Relaxed surfaces of AgTe2Ir11Sn10 (P-3m1)

Miller indices refer to the conventional cell with roughly a = 4.0 Å, c = 34.4 Å. A slab's termination, or an adsorbate's site, needn't be the most stable one. Unless it was free, the lattice is the bulk crystal's, which may come from another functional.

A (0001) slab (2 Ag, 22 Ir, 20 Sn and 4 Te atoms), relaxed in r2SCAN:
48
Lattice="4.0218 0 0 0 6.966 0 0 0 48.6802" pbc="T T F"
Ag 0 0.029 7.453
Te 0 2.35 9.013
Te 2.011 5.781 9.058
Ir 0 0.03 10.425
Ir 2.011 3.452 10.357
Sn 2.011 1.169 11.802
Sn 0 4.634 11.776
Ir 2.011 3.489 13.156
Ir 0 6.959 13.169
Sn 0 2.321 14.545
Sn 2.011 5.804 14.555
Ir 0 0.002 15.945
Ir 2.011 3.48 15.936
Sn 2.011 1.16 17.344
Sn 0 4.643 17.34
Ir 2.011 3.483 18.738
Ir 0 6.965 18.743
Sn 0 2.322 20.139
Sn 2.011 5.804 20.14
Ir 2.011 3.483 21.539
Ir 0 6.965 21.541
Sn 2.011 1.161 22.939
Sn 0 4.644 22.942
Ir 0 0.002 24.341
Ir 2.011 3.481 24.339
Sn 0 2.322 25.741
Sn 2.011 5.805 25.738
Ir 0 0 27.141
Ir 2.011 3.484 27.139
Sn 2.011 1.161 28.541
Sn 0 4.645 28.541
Ir 0 0 29.942
Ir 2.011 3.484 29.937
Sn 0 2.323 31.336
Sn 2.011 5.806 31.341
Ir 0 0.003 32.744
Ir 2.011 3.481 32.735
Sn 2.011 1.162 34.135
Sn 0 4.645 34.125
Ir 2.011 3.49 35.512
Ir 0 6.96 35.524
Sn 0 2.314 36.879
Sn 2.011 5.815 36.904
Ir 0 0.031 38.323
Ir 2.011 3.453 38.255
Te 0 4.668 39.622
Te 2.011 1.133 39.667
Ag 2.011 3.454 41.227

A (10-10) slab (3 Ag, 33 Ir, 30 Sn and 6 Te atoms), relaxed in r2SCAN:
72
Lattice="4.0218 0 0 0 34.2802 0 0 0 23.688" pbc="T T F"
Te 0 32.277 6.945
Sn 0 4.369 7.52
Sn 0 10.053 7.577
Sn 0 15.735 7.624
Sn 0 21.426 7.63
Sn 0 27.094 7.586
Ag 2.011 34.236 7.952
Ir 2.011 5.861 8.302
Ir 2.011 31.275 8.297
Ir 2.011 2.928 8.431
Ir 2.011 8.554 8.369
Ir 2.011 11.524 8.396
Ir 2.011 14.248 8.417
Ir 2.011 17.216 8.427
Ir 2.011 19.94 8.433
Ir 2.011 22.908 8.429
Ir 2.011 25.602 8.385
Ir 2.011 28.581 8.387
Te 0 1.58 9.451
Sn 0 7.21 9.502
Sn 0 12.876 9.546
Sn 0 18.575 9.573
Sn 0 24.257 9.585
Sn 0 29.867 9.582
Sn 2.011 4.518 10.622
Sn 2.011 10.045 10.631
Sn 2.011 27.048 10.619
Te 2.011 32.421 10.634
Sn 2.011 15.725 10.657
Sn 2.011 21.414 10.67
Ag 0 0 11.844
Ir 0 3.041 11.769
Ir 0 5.875 11.832
Ir 0 8.624 11.818
Ir 0 11.466 11.823
Ir 0 14.296 11.832
Ir 0 17.14 11.844
Ir 0 19.984 11.856
Ir 0 22.815 11.865
Ir 0 25.657 11.87
Ir 0 28.405 11.856
Ir 0 31.239 11.919
Sn 2.011 12.867 13.018
Sn 2.011 18.556 13.031
Te 2.011 1.859 13.054
Sn 2.011 7.232 13.069
Sn 2.011 24.235 13.057
Sn 2.011 29.762 13.066
Sn 0 4.413 14.106
Sn 0 10.023 14.103
Sn 0 15.705 14.115
Sn 0 21.404 14.142
Sn 0 27.07 14.186
Te 0 32.7 14.237
Ir 2.011 5.699 15.301
Ir 2.011 8.678 15.303
Ir 2.011 11.373 15.259
Ir 2.011 14.341 15.255
Ir 2.011 17.064 15.261
Ir 2.011 20.033 15.271
Ir 2.011 22.756 15.292
Ir 2.011 25.726 15.319
Ir 2.011 31.352 15.257
Ir 2.011 3.006 15.391
Ir 2.011 28.419 15.386
Ag 2.011 0.044 15.736
Sn 0 7.187 16.102
Sn 0 12.854 16.058
Sn 0 18.545 16.064
Sn 0 24.227 16.111
Sn 0 29.911 16.168
Te 0 2.003 16.743

A (10-11) slab (3 Ag, 33 Ir, 30 Sn and 6 Te atoms), relaxed in r2SCAN with the first 29 atoms held:
72
Lattice="4.0218 0 0 2.0109 34.4567 0 0 0 26.1739" pbc="T T F"
Ir 2.011 30.607 11.035
Sn 2.011 9.506 11.225
Ag 2.011 33.753 11.354
Sn 4.022 23.543 11.484
Ir 4.022 2.442 11.674
Sn 2.011 15.071 11.79
Ir 4.022 5.229 11.957
Sn 4.022 29.05 12.044
Ir 4.022 7.989 12.238
Sn 2.011 20.646 12.357
Ir 4.022 10.777 12.521
Te 2.011 1.04 12.699
Ir 4.022 13.561 12.804
Sn 2.011 26.202 12.921
Ir 4.022 16.348 13.087
Sn 2.011 6.494 13.253
Ir 4.022 19.135 13.37
Te 2.011 31.656 13.475
Ir 4.022 21.92 13.653
Sn 2.011 12.05 13.817
Ir 4.022 24.707 13.936
Sn 4.022 3.646 14.13
Ir 4.022 27.467 14.217
Sn 2.011 17.625 14.384
Ir 4.022 30.255 14.5
Sn 4.022 9.154 14.69
Ag 4.022 33.4 14.82
Sn 2.011 23.191 14.949
Ir 2.011 2.09 15.139
Sn 4.022 4.354 7.425
Sn 4.022 9.824 8.138
Ir 2.011 2.832 8.217
Ir 2.011 5.652 8.481
Sn 4.022 15.387 8.719
Ir 2.011 8.282 8.794
Ir 2.011 11.185 9.114
Ag 4.022 34.024 9.056
Te 4.022 1.447 9.177
Sn 4.022 20.961 9.268
Ir 2.011 13.852 9.387
Ir 2.011 16.756 9.683
Te 4.022 31.45 9.65
Sn 4.022 6.842 9.813
Sn 4.022 26.53 9.797
Ir 2.011 19.428 9.95
Ir 2.011 22.328 10.234
Sn 4.022 12.396 10.39
Ir 2.011 25.014 10.502
Sn 2.011 4.013 10.626
Ir 2.011 27.893 10.777
Sn 4.022 17.978 10.956
Sn 4.022 14.721 15.221
Ir 2.011 4.773 15.412
Sn 2.011 28.695 15.511
Ir 2.011 7.665 15.668
Sn 4.022 20.311 15.788
Ir 2.011 10.365 15.936
Te 4.022 0.773 16.189
Ir 2.011 13.264 16.222
Sn 4.022 6.155 16.386
Sn 4.022 25.869 16.367
Ir 2.011 15.946 16.49
Ir 2.011 18.853 16.784
Sn 4.022 11.733 16.91
Te 4.022 31.501 16.994
Ir 2.011 21.529 17.066
Ir 2.011 24.444 17.376
Sn 4.022 17.316 17.455
Ir 2.011 27.089 17.686
Ir 2.011 30.001 17.79
Sn 4.022 22.893 18.035
Sn 4.022 28.495 18.569

A (10-12) slab (3 Ag, 33 Ir, 30 Sn and 6 Te atoms), relaxed in r2SCAN with the first 42 atoms held:
72
Lattice="4.0218 0 0 0 34.9808 0 0 0 28.493" pbc="T T F"
Ir 2.011 18.848 11.391
Ir 0 1.711 11.463
Sn 0 25.925 11.644
Sn 2.011 8.785 11.716
Ir 2.011 21.591 11.948
Ir 0 4.457 12.021
Te 2.011 0.215 12.344
Sn 0 17.245 12.25
Ir 2.011 24.337 12.507
Ir 0 7.176 12.573
Te 0 31.297 12.736
Sn 2.011 14.268 12.83
Ir 0 9.922 13.131
Ir 2.011 27.056 13.059
Sn 2.011 5.588 13.435
Sn 0 22.728 13.364
Ir 2.011 29.801 13.617
Ir 0 12.665 13.689
Sn 2.011 19.759 13.946
Sn 0 2.667 14.026
Ir 0 15.41 14.247
Ag 2.011 32.9 14.247
Sn 2.011 11.06 14.547
Sn 0 28.153 14.467
Ir 0 18.155 14.804
Ir 2.011 1.018 14.876
Sn 0 8.092 15.129
Sn 2.011 25.232 15.058
Ir 2.011 3.763 15.434
Ir 0 20.898 15.362
Sn 2.011 16.552 15.663
Te 0 34.503 15.757
Ir 0 23.644 15.92
Ir 2.011 6.482 15.987
Te 2.011 30.604 16.149
Sn 0 13.574 16.243
Ir 2.011 9.228 16.545
Ir 0 26.362 16.472
Sn 0 4.894 16.849
Sn 2.011 22.034 16.777
Ir 0 29.108 17.03
Ir 2.011 11.971 17.102
Sn 0 3.704 7.679
Ir 2.011 2.146 8.306
Ir 2.011 5.1 8.613
Sn 0 9.352 8.689
Te 0 0.536 8.972
Ir 2.011 7.74 9.18
Ir 2.011 10.628 9.774
Sn 0 14.876 9.8
Sn 0 6.229 10.026
Ir 2.011 13.278 10.323
Sn 2.011 3.349 10.636
Sn 0 20.402 10.803
Ir 2.011 16.15 10.888
Ag 0 33.448 10.939
Sn 0 11.732 11.162
Sn 0 19.087 17.331
Ir 2.011 14.67 17.605
Ag 0 32.352 17.554
Sn 0 10.417 17.69
Sn 2.011 27.47 17.857
Ir 2.011 17.541 18.17
Sn 0 24.59 18.467
Sn 0 15.943 18.693
Ir 2.011 20.192 18.719
Ir 2.011 23.08 19.313
Te 0 30.283 19.521
Sn 0 21.468 19.804
Ir 2.011 25.719 19.88
Ir 2.011 28.674 20.187
Sn 0 27.115 20.814

A (0001) slab (1 Ag, 11 Ir, 10 Sn and 2 Te atoms), relaxed in r2SCAN with the first 17 atoms held:
24
Lattice="4.0218 0 0 -2.0109 3.483 0 0 0 46.8089" pbc="T T F"
Sn 0 2.322 12.682
Ir 0 0 14.066
Sn 2.011 1.161 15.473
Ir 0 0 16.869
Sn 0 2.322 18.266
Ir 0 0 19.668
Sn 2.011 1.161 21.067
Ir 0 0 22.469
Sn 0 2.322 23.87
Ir 0 0 25.27
Sn 2.011 1.161 26.671
Ir 0 0 28.069
Sn 0 2.322 29.464
Ir 0 0 30.871
Sn 2.011 1.161 32.256
Ir 0 0 33.645
Sn 0 2.322 35
Te 0 2.322 7.165
Ir 0 0 8.486
Sn 2.011 1.161 9.938
Ir 0 0 11.297
Ir 0 0 36.429
Te 2.011 1.161 37.742
Ag 0 0 39.436

A (01-11) slab (3 Ag, 33 Ir, 30 Sn and 6 Te atoms), relaxed in r2SCAN with the first 31 atoms held:
72
Lattice="4.0218 0 0 -2.0109 34.4567 0 0 0 26.7273" pbc="T T F"
Sn 2.011 27.376 11.219
Ir 2.011 3.498 11.311
Sn 0 13.341 11.478
Ag 2.011 0.352 11.631
Sn 2.011 21.82 11.784
Sn 0 7.785 12.043
Ir 0 31.663 11.951
Ir 0 28.876 12.234
Sn 2.011 16.245 12.35
Ir 0 26.116 12.514
Te 0 2.331 12.597
Ir 0 23.328 12.798
Sn 2.011 10.679 12.916
Ir 0 20.543 13.08
Sn 2.011 30.341 13.252
Ir 0 17.756 13.364
Sn 2.011 5.172 13.475
Ir 0 14.97 13.647
Sn 2.011 24.834 13.812
Ir 0 12.185 13.93
Te 0 33.182 14.13
Ir 0 9.397 14.213
Sn 2.011 19.268 14.377
Ir 0 6.637 14.493
Sn 0 27.728 14.684
Ir 0 3.85 14.777
Sn 2.011 13.693 14.943
Ag 0 0.704 15.096
Sn 0 22.172 15.249
Ir 2.011 32.015 15.416
Sn 2.011 8.137 15.508
Te 0 32.465 7.101
Sn 0 27.104 8.115
Ag 2.011 34.196 8.198
Ir 2.011 31.286 8.429
Sn 0 21.532 8.704
Ir 2.011 28.646 8.791
Ir 2.011 25.748 9.093
Sn 0 15.95 9.266
Ir 2.011 23.067 9.381
Ir 2.011 20.159 9.669
Sn 0 10.363 9.813
Sn 0 30.059 9.799
Ir 2.011 17.48 9.949
Ir 2.011 14.58 10.234
Sn 0 4.836 10.266
Sn 0 24.509 10.379
Ir 2.011 11.891 10.502
Te 2.011 32.765 10.606
Ir 2.011 8.989 10.784
Sn 0 18.932 10.948
Ir 2.011 6.325 11.02
Ir 2.011 29.185 15.712
Sn 0 16.582 15.779
Ir 2.011 26.52 15.941
Te 2.011 2.711 16.189
Ir 2.011 23.626 16.224
Sn 0 11.001 16.35
Sn 0 30.681 16.447
Ir 2.011 20.934 16.494
Ir 2.011 18.034 16.778
Sn 0 5.486 16.894
Sn 0 25.151 16.92
Ir 2.011 15.356 17.058
Ir 2.011 12.445 17.347
Sn 0 19.565 17.461
Ir 2.011 9.764 17.633
Ir 2.011 6.869 17.935
Sn 0 13.981 18.02
Ir 2.011 4.217 18.315
Sn 0 8.408 18.629
Te 0 3.452 19.7

A (10-13) slab (4 Ag, 44 Ir, 40 Sn and 8 Te atoms), relaxed in r2SCAN with the first 67 atoms held:
96
Lattice="4.0218 0 0 2.0109 35.8373 0 0 0 32.3096" pbc="T T F"
Sn 4.022 11.022 11.85
Ir 4.022 27.086 11.891
Ir 4.022 3.673 12.037
Ir 2.011 15.38 11.964
Te 2.011 31.339 11.974
Te 4.022 35.258 11.955
Sn 2.011 8.011 12.146
Sn 4.022 19.738 12.079
Ir 4.022 29.766 12.708
Ir 4.022 6.327 12.846
Ir 2.011 18.059 12.781
Sn 2.011 28.044 13.397
Sn 4.022 16.382 13.484
Sn 2.011 4.664 13.553
Ir 2.011 20.737 13.597
Ag 4.022 32.791 13.63
Ir 4.022 9.007 13.663
Sn 4.022 25.08 13.707
Sn 2.011 13.362 13.777
Sn 4.022 1.7 13.863
Ir 2.011 23.417 14.414
Ir 4.022 11.685 14.479
Ir 4.022 35.815 14.552
Sn 4.022 21.733 15.115
Sn 2.011 10.006 15.181
Ir 2.011 26.071 15.223
Ir 4.022 14.364 15.296
Te 4.022 30.324 15.306
Te 2.011 34.242 15.286
Ir 2.011 2.658 15.369
Sn 2.011 18.723 15.411
Sn 4.022 6.996 15.477
Ir 2.011 28.751 16.04
Ir 4.022 17.044 16.113
Ir 2.011 5.311 16.178
Sn 4.022 27.028 16.729
Sn 2.011 15.366 16.815
Sn 4.022 3.649 16.885
Ir 4.022 19.721 16.929
Ir 2.011 7.992 16.995
Sn 2.011 24.064 17.039
Ag 2.011 31.775 16.962
Sn 4.022 12.347 17.109
Sn 2.011 0.685 17.195
Ir 4.022 22.402 17.746
Ir 2.011 10.669 17.811
Ir 2.011 34.8 17.884
Sn 2.011 20.717 18.446
Sn 4.022 8.99 18.513
Ir 2.011 13.349 18.628
Ir 4.022 25.055 18.555
Te 2.011 29.308 18.637
Te 4.022 33.227 18.618
Ir 4.022 1.642 18.701
Sn 4.022 17.707 18.742
Sn 2.011 5.98 18.809
Ir 2.011 16.028 19.444
Ir 4.022 27.735 19.372
Ir 4.022 4.296 19.51
Sn 4.022 14.351 20.147
Sn 2.011 26.013 20.06
Sn 2.011 2.633 20.216
Ir 4.022 6.976 20.327
Ir 2.011 18.706 20.261
Ag 4.022 30.76 20.294
Sn 2.011 11.331 20.44
Sn 4.022 23.049 20.371
Sn 4.022 3.368 7.619
Ir 2.011 1.753 8.105
Te 4.022 0.097 8.604
Ir 2.011 4.666 8.68
Sn 4.022 8.866 9.171
Ir 2.011 7.208 9.513
Sn 4.022 5.626 10.226
Ir 2.011 10.028 10.375
Ag 2.011 33.71 10.441
Sn 2.011 2.725 10.539
Sn 4.022 14.246 10.763
Ir 4.022 1.004 11.197
Ir 2.011 12.603 11.157
Ir 4.022 9.745 21.136
Ir 2.011 21.396 21.054
Sn 2.011 8.112 21.531
Sn 4.022 19.7 21.804
Ir 4.022 12.308 21.911
Sn 2.011 16.723 22.04
Ir 2.011 24.038 21.985
Te 4.022 28.551 22.023
Ir 2.011 26.892 22.521
Ir 4.022 15.116 22.752
Sn 2.011 13.475 23.116
Sn 4.022 25.311 23.062
Ir 4.022 17.651 23.569
Sn 2.011 22.046 23.725
Ir 4.022 20.444 24.336
Sn 2.011 18.805 24.798
